Relaxed structures from a DFT study of Ga on S's site in free-standing monolayer GaS

They can include metastable forms and reference structures, such as a clean host or a free molecule. Learned potentials proposed many of the starting structures, and made any amorphous part.

A slab (Ga73S71, net moment 1 μB), relaxed in HSE06:
144
Lattice="21.5908 0 0 -10.7954 18.6982 0 0 0 21" pbc="T T F"
S 10.795 2.07 8.142
S 8.997 5.197 8.144
S 12.592 5.197 8.143
S 10.795 8.319 8.147
S 3.622 2.066 8.164
S 7.21 2.071 8.155
S 14.38 2.071 8.154
S 17.967 2.067 8.16
S -1.806 5.211 8.171
S 1.805 5.209 8.175
S 5.397 5.193 8.177
S 16.193 5.194 8.175
S -3.604 8.319 8.165
S 0 8.294 8.204
S 3.603 8.317 8.167
S 7.198 8.317 8.153
S 14.392 8.317 8.152
S -5.399 11.435 8.163
S -1.798 11.421 8.172
S 1.799 11.42 8.173
S 5.399 11.434 8.164
S 8.998 11.438 8.163
S 12.593 11.438 8.162
S -3.6 14.542 8.173
S 0 14.536 8.168
S 3.601 14.542 8.173
S -7.2 14.553 8.181
S 7.201 14.553 8.181
S 10.796 14.562 8.201
S -8.988 17.673 8.221
S -5.404 17.662 8.207
S -1.8 17.652 8.167
S 1.8 17.652 8.167
S 5.405 17.662 8.206
S 8.989 17.673 8.221
S -0.002 2.13 8.418
Ga 7.209 0.004 9.24
Ga 10.796 -0.001 9.224
Ga 14.383 0.004 9.24
Ga 5.418 3.109 9.233
Ga 9.007 3.119 9.211
Ga 12.584 3.12 9.21
Ga 16.172 3.11 9.23
Ga -3.602 6.246 9.241
Ga 3.601 6.245 9.244
Ga 7.205 6.238 9.22
Ga 10.795 6.239 9.209
Ga 14.385 6.239 9.218
Ga -1.805 9.345 9.245
Ga 1.805 9.345 9.246
Ga 5.403 9.355 9.227
Ga 8.998 9.354 9.219
Ga 12.593 9.354 9.218
Ga 16.187 9.355 9.225
Ga -7.197 12.467 9.233
Ga -3.597 12.462 9.235
Ga 0 12.46 9.237
Ga 3.597 12.462 9.236
Ga 7.197 12.467 9.234
Ga 10.795 12.468 9.238
Ga -1.797 15.577 9.235
Ga 1.798 15.577 9.235
Ga 3.608 0.022 9.28
Ga 17.984 0.024 9.279
Ga 1.922 3.18 9.325
Ga 19.663 3.184 9.324
Ga -0.001 6.21 9.266
Ga -8.989 15.583 9.268
Ga -5.394 15.575 9.25
Ga 5.395 15.576 9.251
Ga 8.989 15.584 9.269
Ga 10.795 18.683 9.281
Ga 3.623 0.01 11.748
Ga 7.222 0.001 11.702
Ga 14.37 0.002 11.701
Ga 17.971 0.013 11.747
Ga 5.488 3.113 11.695
Ga 9.026 3.121 11.671
Ga 12.565 3.122 11.67
Ga 16.103 3.114 11.693
Ga -0.001 6.192 11.735
Ga 7.215 6.243 11.68
Ga 10.795 6.241 11.671
Ga 14.375 6.243 11.678
Ga 3.621 6.264 11.707
Ga 17.968 6.267 11.704
Ga -1.806 9.342 11.705
Ga 1.806 9.342 11.706
Ga 5.408 9.358 11.688
Ga 8.999 9.35 11.681
Ga 12.591 9.35 11.68
Ga 16.182 9.358 11.686
Ga -7.19 12.451 11.694
Ga -3.593 12.456 11.697
Ga 0 12.457 11.698
Ga 3.594 12.457 11.698
Ga 7.191 12.452 11.695
Ga 10.795 12.454 11.699
Ga -8.965 15.535 11.731
Ga 8.967 15.538 11.732
Ga -5.383 15.564 11.71
Ga -1.792 15.573 11.696
Ga 1.794 15.573 11.696
Ga 5.385 15.565 11.71
Ga 10.802 18.433 11.749
Ga 0.001 18.696 11.688
Ga 2.078 3.166 11.792
Ga 19.513 3.173 11.791
Ga -0.004 2.156 12.347
S 5.428 5.201 12.748
S 9.009 5.198 12.741
S 12.582 5.198 12.741
S 16.162 5.202 12.745
S 10.795 8.312 12.745
S 14.383 8.316 12.75
S 7.272 2.076 12.769
S 10.796 2.076 12.752
S 14.319 2.077 12.767
S -1.862 5.261 12.823
S 1.858 5.255 12.823
S -3.625 8.341 12.773
S 0 8.299 12.76
S 3.623 8.339 12.775
S 7.207 8.315 12.751
S -5.397 11.424 12.763
S -1.796 11.422 12.767
S 1.797 11.422 12.767
S 5.397 11.424 12.764
S 8.995 11.42 12.759
S 12.596 11.42 12.758
S -7.169 14.508 12.788
S -3.584 14.53 12.769
S 0.001 14.533 12.765
S 3.585 14.531 12.77
S 7.171 14.509 12.789
S 10.796 14.525 12.78
S -8.939 17.59 12.841
S -5.367 17.642 12.771
S -1.785 17.648 12.762
S 1.787 17.649 12.762
S 5.37 17.644 12.77
S 8.945 17.595 12.839
S 3.79 2.061 12.858
S 17.802 2.064 12.856

A slab (Ga73S71, charge -1), relaxed in HSE06:
144
Lattice="21.5908 0 0 -10.7954 18.6982 0 0 0 21" pbc="T T F"
S 10.796 2.071 8.141
S 8.993 5.192 8.138
S 12.598 5.192 8.138
S 7.194 8.309 8.138
S 10.796 8.31 8.13
S 14.397 8.309 8.138
S -5.392 11.43 8.141
S 5.393 11.43 8.141
S 8.996 11.43 8.138
S 12.595 11.43 8.138
S 3.594 2.071 8.198
S 7.197 2.074 8.159
S 14.394 2.074 8.159
S 17.997 2.071 8.198
S -1.792 5.194 8.198
S 1.792 5.194 8.199
S 5.385 5.187 8.18
S 16.206 5.187 8.18
S -3.596 8.312 8.159
S 0 8.291 8.211
S 3.596 8.312 8.159
S -1.796 11.424 8.161
S 1.797 11.424 8.161
S -7.194 14.545 8.159
S -3.599 14.547 8.161
S 0 14.543 8.158
S 3.6 14.547 8.161
S 7.194 14.544 8.159
S 10.796 14.558 8.18
S -8.993 17.666 8.199
S -5.414 17.669 8.212
S -1.803 17.659 8.161
S 1.803 17.659 8.161
S 5.414 17.669 8.212
S 8.993 17.666 8.199
S 0 2.078 8.507
Ga 7.197 0.006 9.24
Ga 10.796 0 9.219
Ga 14.394 0.006 9.24
Ga 5.391 3.101 9.247
Ga 8.998 3.115 9.208
Ga 12.593 3.115 9.208
Ga 16.2 3.101 9.247
Ga -3.582 6.235 9.247
Ga 3.582 6.235 9.247
Ga 7.193 6.231 9.212
Ga 10.796 6.232 9.198
Ga 14.398 6.231 9.212
Ga -1.804 9.346 9.24
Ga 1.805 9.347 9.24
Ga 8.996 9.35 9.197
Ga 12.595 9.35 9.198
Ga -5.397 9.351 9.208
Ga 5.397 9.351 9.208
Ga -7.195 12.465 9.208
Ga -3.598 12.466 9.219
Ga 0 12.465 9.225
Ga 3.598 12.466 9.219
Ga 7.195 12.465 9.208
Ga 10.796 12.47 9.212
Ga -8.986 15.595 9.247
Ga -5.402 15.579 9.24
Ga -1.8 15.582 9.225
Ga 1.8 15.582 9.225
Ga 5.403 15.579 9.24
Ga 8.986 15.595 9.247
Ga 3.572 0.015 9.293
Ga 18.019 0.015 9.293
Ga 0 6.202 9.293
Ga 1.894 3.171 9.422
Ga 19.697 3.171 9.422
Ga 10.796 18.589 9.422
Ga 7.211 0.004 11.7
Ga 10.796 -0.001 11.682
Ga 14.38 0.004 11.7
Ga 5.45 3.107 11.707
Ga 9.016 3.117 11.667
Ga 12.575 3.117 11.667
Ga 16.141 3.107 11.707
Ga 7.206 6.238 11.671
Ga 10.795 6.236 11.658
Ga 14.385 6.238 11.671
Ga -3.616 6.283 11.707
Ga 3.616 6.283 11.707
Ga 8.999 9.348 11.658
Ga 12.592 9.348 11.658
Ga -5.408 9.366 11.667
Ga -1.809 9.359 11.7
Ga 1.809 9.359 11.7
Ga 5.408 9.366 11.667
Ga -7.188 12.448 11.667
Ga 7.188 12.448 11.667
Ga -3.597 12.466 11.682
Ga 0 12.469 11.685
Ga 3.598 12.466 11.682
Ga 10.796 12.455 11.671
Ga -8.961 15.541 11.707
Ga 8.961 15.541 11.707
Ga -5.394 15.568 11.7
Ga -1.796 15.58 11.685
Ga 1.796 15.58 11.685
Ga 5.394 15.568 11.7
Ga 3.583 0.009 11.767
Ga 18.008 0.009 11.767
Ga 0 6.215 11.767
Ga 1.968 3.214 11.904
Ga 19.623 3.214 11.904
Ga 10.796 18.504 11.905
Ga 0 2.078 12.502
S 10.796 2.077 12.744
S 5.425 5.21 12.747
S 9.008 5.199 12.731
S 12.583 5.199 12.731
S 16.166 5.21 12.747
S 7.207 8.318 12.731
S 10.796 8.31 12.725
S 14.384 8.318 12.731
S -5.397 11.427 12.744
S 5.398 11.427 12.744
S 8.995 11.414 12.731
S 12.596 11.414 12.731
S 10.796 14.512 12.746
S 7.265 2.079 12.766
S 14.326 2.079 12.766
S 0 8.343 12.762
S -3.633 8.369 12.766
S 3.633 8.369 12.766
S -1.799 11.442 12.755
S 1.799 11.442 12.755
S -7.164 14.484 12.766
S -3.585 14.536 12.755
S 0 14.543 12.752
S 3.585 14.536 12.755
S 7.164 14.484 12.766
S -5.369 17.643 12.763
S 5.369 17.643 12.763
S -1.786 17.652 12.755
S 1.787 17.652 12.755
S 3.765 2.068 12.87
S 17.826 2.068 12.87
S -1.874 5.343 12.87
S 1.874 5.343 12.87
S -8.905 17.52 12.87
S 8.905 17.52 12.87

A slab (Ga73S71, charge -2, net moment 1 μB), relaxed in HSE06:
144
Lattice="21.5908 0 0 -10.7954 18.6982 0 0 0 21" pbc="T T F"
S 10.796 2.073 7.932
S 8.99 5.192 7.932
S 12.601 5.192 7.932
S 7.192 8.307 7.932
S 10.796 8.311 7.921
S 14.399 8.307 7.932
S -5.393 11.43 7.932
S 5.393 11.43 7.932
S 8.997 11.434 7.932
S 12.594 11.434 7.932
S 0 14.543 7.948
S 3.57 2.075 8.039
S 7.188 2.074 7.957
S 14.403 2.074 7.957
S 18.022 2.075 8.039
S -1.782 5.171 8.039
S 1.782 5.171 8.039
S 5.379 5.183 7.973
S 16.212 5.183 7.973
S -3.591 8.305 7.957
S 0 8.29 8.002
S 3.591 8.305 7.957
S -1.797 11.422 7.953
S 1.797 11.422 7.953
S -3.601 14.548 7.953
S 3.602 14.548 7.953
S -7.198 14.553 7.957
S 7.198 14.553 7.957
S 10.796 14.565 7.973
S -9.008 17.687 8.039
S -5.415 17.67 8.002
S -1.804 17.66 7.953
S 1.805 17.66 7.953
S 5.415 17.67 8.002
S 9.008 17.687 8.039
S 0 2.078 8.276
Ga 7.19 0.005 9.036
Ga 10.796 0 9.009
Ga 14.402 0.005 9.036
Ga 8.992 3.111 9.001
Ga 12.6 3.111 9.001
Ga 7.182 6.224 9.007
Ga 10.796 6.229 8.988
Ga 14.409 6.224 9.007
Ga -5.39 9.348 9.001
Ga -1.799 9.341 9.036
Ga 1.799 9.341 9.036
Ga 5.39 9.348 9.001
Ga 8.993 9.351 8.988
Ga 12.598 9.351 8.988
Ga -7.194 12.473 9.001
Ga -3.598 12.466 9.009
Ga 0 12.463 9.015
Ga 3.598 12.466 9.009
Ga 7.194 12.473 9.001
Ga 10.796 12.484 9.007
Ga -5.405 15.587 9.036
Ga -1.801 15.584 9.015
Ga 1.802 15.584 9.015
Ga 5.405 15.587 9.036
Ga 3.574 0.014 9.118
Ga 18.017 0.014 9.118
Ga 5.374 3.1 9.056
Ga 16.217 3.1 9.056
Ga -3.572 6.221 9.056
Ga 0 6.205 9.118
Ga 3.572 6.221 9.056
Ga -8.994 15.611 9.056
Ga 8.994 15.611 9.056
Ga 1.839 3.139 9.32
Ga 19.753 3.139 9.32
Ga 10.796 18.653 9.32
Ga 10.796 6.233 11.448
Ga 8.996 9.35 11.448
Ga 12.595 9.35 11.448
Ga 7.206 0.003 11.497
Ga 10.796 -0.001 11.471
Ga 14.385 0.003 11.497
Ga 5.418 3.099 11.512
Ga 9.009 3.112 11.46
Ga 12.582 3.112 11.46
Ga 16.173 3.099 11.512
Ga 7.191 6.23 11.466
Ga 14.4 6.23 11.466
Ga -3.593 6.26 11.512
Ga 3.594 6.26 11.512
Ga -5.4 9.363 11.46
Ga -1.806 9.356 11.497
Ga 1.806 9.356 11.497
Ga 5.4 9.363 11.46
Ga -7.187 12.457 11.46
Ga -3.597 12.467 11.471
Ga 0 12.468 11.475
Ga 3.597 12.467 11.471
Ga 7.187 12.457 11.46
Ga 10.796 12.472 11.466
Ga -8.97 15.573 11.512
Ga -5.395 15.573 11.497
Ga -1.797 15.581 11.475
Ga 1.797 15.581 11.475
Ga 5.396 15.573 11.497
Ga 8.971 15.573 11.512
Ga 3.59 0.005 11.589
Ga 18.001 0.006 11.589
Ga 0 6.223 11.589
Ga 0 0.034 11.831
Ga -1.77 3.1 11.831
Ga 1.77 3.1 11.831
S 10.796 2.077 12.533
S 9.007 5.198 12.519
S 12.584 5.198 12.519
S 7.206 8.318 12.519
S 10.796 8.311 12.512
S 14.385 8.318 12.519
S -5.397 11.428 12.533
S -1.8 11.447 12.545
S 1.8 11.447 12.545
S 5.397 11.428 12.533
S 8.994 11.416 12.519
S 12.597 11.416 12.519
S -3.582 14.533 12.545
S 0 14.543 12.54
S 3.582 14.533 12.545
S -1.782 17.651 12.545
S 1.782 17.651 12.545
S 7.263 2.078 12.558
S 14.328 2.078 12.558
S 5.422 5.208 12.551
S 16.169 5.208 12.551
S -3.632 8.368 12.558
S 0 8.367 12.572
S 3.632 8.368 12.558
S -7.164 14.486 12.558
S 7.164 14.486 12.558
S 10.796 14.516 12.551
S -5.349 17.632 12.572
S 5.349 17.632 12.572
S 3.763 2.054 12.674
S 17.828 2.054 12.674
S -1.861 5.349 12.675
S 1.861 5.349 12.674
S -8.893 17.529 12.674
S 8.893 17.529 12.674
Ga 0 2.078 13.079

A slab (Ga73S71, charge +2, net moment 1 μB), relaxed in rev-vdW-DF2:
144
Lattice="21.6599 0 0 -10.83 18.7581 0 0 0 21" pbc="T T F"
S 3.709 2.056 8.087
S 1.821 5.307 8.111
S -8.951 17.647 8.089
S 8.951 17.656 8.114
S 7.265 2.082 8.175
S 10.847 2.083 8.203
S 14.44 2.083 8.214
S 18.018 2.061 8.23
S 5.431 5.221 8.197
S 9.041 5.212 8.189
S 12.643 5.209 8.207
S 16.247 5.21 8.234
S -1.8 5.252 8.229
S -3.608 8.339 8.214
S 0 8.343 8.231
S 7.229 8.342 8.184
S 10.838 8.333 8.194
S 14.445 8.332 8.208
S 3.623 8.375 8.178
S -5.405 11.451 8.203
S -1.803 11.461 8.209
S 1.802 11.47 8.202
S 5.412 11.466 8.188
S 9.026 11.454 8.185
S 12.642 11.45 8.189
S -7.196 14.554 8.176
S -3.601 14.583 8.196
S 0.002 14.59 8.204
S 3.604 14.59 8.202
S 7.195 14.561 8.179
S 10.83 14.572 8.197
S -5.4 17.708 8.202
S -1.794 17.712 8.196
S 1.809 17.716 8.209
S 5.411 17.715 8.231
S 0.072 2.045 8.7
Ga 19.737 3.196 9.205
Ga 2.133 3.305 9.187
Ga 10.84 18.392 9.187
Ga 7.246 0.003 9.285
Ga 10.832 0 9.3
Ga 14.421 -0.002 9.315
Ga 5.491 3.128 9.264
Ga 9.053 3.136 9.29
Ga 12.627 3.134 9.306
Ga 16.186 3.142 9.328
Ga 0.038 6.283 9.316
Ga 3.655 6.319 9.269
Ga 7.253 6.269 9.282
Ga 10.834 6.259 9.294
Ga 14.419 6.266 9.312
Ga 18.008 6.297 9.328
Ga -1.812 9.398 9.315
Ga 1.824 9.403 9.299
Ga 5.438 9.394 9.284
Ga 9.035 9.374 9.285
Ga 12.633 9.374 9.295
Ga 16.235 9.383 9.306
Ga -3.608 12.505 9.3
Ga 0 12.512 9.302
Ga 3.612 12.505 9.294
Ga 7.219 12.48 9.284
Ga 10.833 12.47 9.283
Ga 14.446 12.478 9.291
Ga -8.988 15.567 9.265
Ga -5.403 15.609 9.286
Ga -1.8 15.63 9.296
Ga 1.8 15.629 9.302
Ga 5.404 15.605 9.3
Ga 8.992 15.561 9.271
Ga 7.213 18.712 9.318
Ga -7.203 18.75 9.253
Ga 0.021 2.074 11.196
Ga 3.587 0.015 11.72
Ga 7.227 0.008 11.745
Ga 5.468 3.135 11.735
Ga 2.122 3.385 11.68
Ga 3.663 6.331 11.742
Ga 7.25 6.27 11.742
Ga 5.439 9.396 11.746
Ga 9.033 9.375 11.748
Ga 7.218 12.477 11.746
Ga 10.831 12.472 11.743
Ga 8.984 15.547 11.743
Ga -5.417 15.623 11.745
Ga 12.654 15.583 11.737
Ga 10.764 18.355 11.681
Ga 10.821 0 11.762
Ga 9.036 3.138 11.753
Ga 12.612 3.136 11.769
Ga 16.155 3.149 11.795
Ga 19.504 3.328 11.77
Ga 0.025 6.278 11.778
Ga 10.828 6.26 11.757
Ga 14.408 6.272 11.775
Ga 17.987 6.319 11.795
Ga -1.813 9.404 11.773
Ga 1.822 9.404 11.76
Ga 12.628 9.379 11.758
Ga 16.226 9.395 11.769
Ga -3.614 12.514 11.762
Ga -0.002 12.515 11.763
Ga 3.61 12.506 11.757
Ga 14.436 12.491 11.753
Ga -1.809 15.635 11.758
Ga 1.796 15.63 11.763
Ga 5.402 15.606 11.761
Ga 7.21 18.725 11.779
Ga 3.584 18.754 11.774
S 5.426 5.219 12.816
S 0.004 8.348 12.85
S 7.227 8.341 12.845
S 9.026 11.457 12.845
S 10.829 14.577 12.817
S -5.447 17.735 12.804
S 3.623 2.096 12.852
S 7.231 2.087 12.85
S 10.822 2.085 12.859
S 14.409 2.078 12.888
S 18.004 2.067 12.913
S 9.027 5.214 12.851
S 12.624 5.214 12.866
S 16.225 5.223 12.884
S -1.811 5.258 12.912
S 1.851 5.292 12.9
S 10.829 8.338 12.852
S 14.433 8.346 12.866
S -3.619 8.368 12.888
S 3.632 8.374 12.859
S -5.419 11.472 12.859
S -1.808 11.476 12.863
S 1.804 11.472 12.857
S 5.416 11.463 12.85
S 12.634 11.461 12.852
S -7.217 14.58 12.851
S -3.619 14.601 12.852
S -0.008 14.595 12.857
S 3.602 14.587 12.857
S 7.199 14.553 12.86
S 8.978 17.637 12.901
S -9.028 17.701 12.852
S -1.819 17.719 12.852
S 1.793 17.713 12.864
S 5.407 17.708 12.851

A slab (Ga73S71, charge +1, net moment 2 μB), relaxed in rev-vdW-DF2:
144
Lattice="21.6599 0 0 -10.83 18.7581 0 0 0 21" pbc="T T F"
S 3.666 2.056 8.111
S 14.417 2.079 8.148
S 17.994 2.055 8.11
S 9.027 5.21 8.147
S 12.632 5.21 8.146
S -1.809 5.272 8.11
S 1.809 5.274 8.109
S 7.221 8.339 8.148
S 10.83 8.337 8.146
S 14.438 8.339 8.147
S -3.617 8.358 8.148
S 3.617 8.359 8.149
S 9.024 11.461 8.148
S 12.636 11.461 8.149
S -8.973 17.681 8.115
S 8.972 17.68 8.111
S 7.242 2.079 8.151
S 10.829 2.08 8.153
S 5.415 5.21 8.179
S 16.245 5.21 8.178
S 0 8.335 8.195
S -5.412 11.465 8.154
S -1.804 11.467 8.161
S 1.803 11.467 8.16
S 5.412 11.465 8.153
S -7.206 14.573 8.152
S -3.608 14.59 8.162
S -0.001 14.59 8.162
S 3.606 14.59 8.161
S 7.204 14.573 8.151
S 10.829 14.59 8.181
S -5.418 17.717 8.198
S -1.805 17.713 8.161
S 1.802 17.712 8.16
S 5.416 17.716 8.196
S 0 2.084 8.864
Ga 9.039 3.132 9.247
Ga 12.621 3.132 9.246
Ga 7.237 6.263 9.246
Ga 10.83 6.256 9.241
Ga 14.422 6.263 9.245
Ga 5.427 9.388 9.247
Ga 9.028 9.377 9.242
Ga 12.631 9.377 9.242
Ga 16.233 9.388 9.246
Ga 7.218 12.49 9.248
Ga 10.829 12.485 9.248
Ga 14.441 12.49 9.248
Ga 3.61 0.001 9.276
Ga 7.238 0.003 9.262
Ga 10.829 -0.001 9.253
Ga 14.421 0.003 9.26
Ga 18.049 -0.001 9.273
Ga 5.46 3.118 9.253
Ga 16.198 3.117 9.251
Ga 2.071 3.281 9.255
Ga 19.591 3.278 9.253
Ga -3.626 6.297 9.251
Ga 0 6.253 9.271
Ga 3.626 6.297 9.252
Ga -1.818 9.393 9.26
Ga 1.817 9.394 9.26
Ga -3.61 12.506 9.254
Ga -0.001 12.509 9.256
Ga 3.609 12.506 9.253
Ga -8.995 15.596 9.254
Ga -5.409 15.614 9.263
Ga -1.803 15.63 9.257
Ga 1.801 15.63 9.257
Ga 5.407 15.614 9.261
Ga 8.994 15.596 9.254
Ga 10.828 18.452 9.257
Ga -0.001 2.085 11.447
Ga 3.601 0.007 11.747
Ga 7.239 0.003 11.721
Ga 10.83 -0.001 11.715
Ga 14.421 0.003 11.719
Ga 18.059 0.004 11.744
Ga 5.48 3.123 11.722
Ga 9.044 3.134 11.708
Ga 12.616 3.134 11.706
Ga 16.181 3.122 11.72
Ga 2.136 3.317 11.735
Ga 19.523 3.318 11.732
Ga 0.001 6.242 11.743
Ga -3.639 6.31 11.72
Ga 3.64 6.311 11.721
Ga 7.244 6.267 11.705
Ga 10.83 6.258 11.703
Ga 14.417 6.266 11.704
Ga -1.817 9.394 11.719
Ga 1.817 9.394 11.719
Ga 5.431 9.392 11.707
Ga 9.03 9.376 11.704
Ga 12.631 9.376 11.703
Ga 16.229 9.391 11.707
Ga -3.609 12.506 11.716
Ga 0 12.51 11.717
Ga 3.609 12.506 11.716
Ga 7.217 12.485 11.709
Ga 10.83 12.478 11.707
Ga 14.443 12.485 11.709
Ga -8.99 15.577 11.723
Ga -5.409 15.614 11.721
Ga -1.802 15.63 11.718
Ga 1.801 15.629 11.717
Ga 5.408 15.614 11.72
Ga 8.989 15.577 11.723
Ga 10.829 18.376 11.736
S 7.261 2.084 12.823
S 10.83 2.085 12.807
S 14.399 2.083 12.822
S 5.43 5.22 12.787
S 9.033 5.215 12.803
S 12.628 5.214 12.802
S 16.23 5.219 12.786
S 0 8.341 12.792
S 7.227 8.342 12.803
S 10.83 8.337 12.798
S 14.434 8.341 12.802
S -3.629 8.372 12.822
S 3.63 8.373 12.822
S -5.415 11.462 12.808
S -1.804 11.469 12.813
S 1.804 11.469 12.813
S 5.415 11.463 12.808
S 9.024 11.455 12.804
S 12.635 11.454 12.804
S -7.199 14.554 12.824
S -3.604 14.587 12.814
S 0 14.589 12.812
S 3.604 14.587 12.813
S 7.198 14.555 12.823
S 10.829 14.572 12.79
S -5.412 17.714 12.796
S -1.8 17.712 12.814
S 1.8 17.712 12.813
S 5.411 17.714 12.793
S 3.699 2.08 12.891
S 17.962 2.078 12.887
S -1.844 5.291 12.886
S 1.845 5.291 12.887
S -8.976 17.642 12.89
S 8.975 17.642 12.89

A slab (Ga73S71, net moment 1 μB), relaxed in rev-vdW-DF2:
144
Lattice="21.6599 0 0 -10.83 18.7581 0 0 0 21" pbc="T T F"
S 7.231 2.084 8.14
S 10.839 2.081 8.136
S 1.809 5.232 8.147
S 5.416 5.21 8.148
S 9.033 5.209 8.126
S 12.647 5.207 8.137
S 7.226 8.337 8.119
S 10.839 8.334 8.122
S 14.45 8.331 8.138
S 3.613 8.351 8.13
S -5.409 11.459 8.14
S -1.806 11.461 8.149
S 1.799 11.465 8.142
S 5.41 11.468 8.117
S 9.029 11.462 8.12
S 12.641 11.46 8.13
S -7.217 14.584 8.145
S -3.614 14.593 8.148
S -0.005 14.592 8.144
S 3.605 14.593 8.142
S 7.211 14.583 8.132
S -1.81 17.717 8.147
S 1.805 17.717 8.147
S 3.627 2.081 8.155
S 14.449 2.081 8.153
S 18.058 2.069 8.199
S -1.787 5.21 8.2
S 16.262 5.201 8.173
S -3.603 8.33 8.155
S 0 8.328 8.18
S 10.831 14.593 8.152
S -9.015 17.708 8.163
S -5.429 17.724 8.178
S 5.421 17.719 8.179
S 9.009 17.706 8.153
S 0.048 2.064 8.373
Ga 7.22 0.007 9.245
Ga 10.827 0 9.235
Ga 14.433 0 9.25
Ga 5.43 3.124 9.243
Ga 9.035 3.128 9.225
Ga 12.637 3.125 9.231
Ga 3.617 6.273 9.233
Ga 7.23 6.257 9.22
Ga 10.836 6.253 9.219
Ga 14.442 6.252 9.238
Ga -5.412 9.378 9.235
Ga 1.815 9.385 9.241
Ga 5.425 9.387 9.211
Ga 9.031 9.377 9.211
Ga 12.639 9.376 9.22
Ga -7.217 12.499 9.229
Ga -3.611 12.508 9.237
Ga -0.002 12.508 9.237
Ga 3.611 12.504 9.225
Ga 7.219 12.495 9.212
Ga 10.832 12.498 9.222
Ga -9.016 15.625 9.248
Ga -5.421 15.629 9.247
Ga -1.809 15.634 9.238
Ga 1.8 15.631 9.236
Ga 5.414 15.62 9.241
Ga 9.012 15.618 9.236
Ga 3.596 0.013 9.274
Ga 16.241 3.119 9.265
Ga 19.846 3.131 9.288
Ga 1.921 3.196 9.345
Ga 0.027 6.25 9.284
Ga -3.605 6.258 9.268
Ga -1.807 9.383 9.251
Ga 10.827 18.642 9.339
Ga 7.231 18.738 9.285
Ga 3.583 0.02 11.74
Ga 7.22 0.009 11.705
Ga 10.82 0 11.696
Ga 5.463 3.132 11.703
Ga 9.042 3.131 11.684
Ga 12.619 3.128 11.691
Ga 16.185 3.123 11.725
Ga -3.633 6.297 11.728
Ga 0.023 6.266 11.749
Ga 3.656 6.331 11.693
Ga 7.24 6.263 11.678
Ga 10.834 6.256 11.679
Ga 14.431 6.258 11.698
Ga -5.422 9.39 11.694
Ga -1.811 9.397 11.71
Ga 1.819 9.396 11.701
Ga 5.436 9.402 11.669
Ga 9.033 9.376 11.671
Ga 12.636 9.376 11.68
Ga -3.614 12.512 11.698
Ga -0.004 12.513 11.696
Ga 3.609 12.504 11.687
Ga 7.21 12.477 11.67
Ga 10.831 12.486 11.681
Ga 14.443 12.492 11.688
Ga -5.422 15.629 11.706
Ga -1.811 15.634 11.698
Ga 1.794 15.629 11.695
Ga 5.403 15.608 11.701
Ga 8.978 15.553 11.696
Ga 12.651 15.596 11.709
Ga 3.587 18.754 11.708
Ga 19.635 3.234 11.763
Ga 1.979 3.319 11.821
Ga 10.734 18.518 11.815
Ga 7.208 18.729 11.75
Ga 0.057 2.061 12.427
S 7.265 2.092 12.798
S 10.829 2.085 12.788
S 14.393 2.077 12.812
S 5.44 5.233 12.773
S 9.037 5.217 12.775
S 12.629 5.212 12.783
S 16.23 5.218 12.803
S 7.231 8.346 12.766
S 10.833 8.336 12.771
S 14.436 8.341 12.785
S -3.625 8.375 12.814
S 0.002 8.37 12.799
S 3.65 8.402 12.792
S -5.416 11.464 12.79
S -1.808 11.479 12.795
S 1.803 11.478 12.788
S 5.415 11.464 12.778
S 9.023 11.451 12.767
S 12.636 11.452 12.777
S 7.181 14.524 12.794
S -7.206 14.554 12.801
S -3.611 14.593 12.793
S -0.008 14.593 12.791
S 3.594 14.581 12.788
S 10.822 14.56 12.778
S -5.419 17.719 12.79
S -1.809 17.715 12.792
S 1.786 17.709 12.794
S 5.38 17.694 12.8
S 3.713 2.102 12.856
S 17.951 2.067 12.866
S -1.835 5.285 12.861
S 1.893 5.383 12.881
S -8.998 17.636 12.853
S 8.914 17.557 12.883
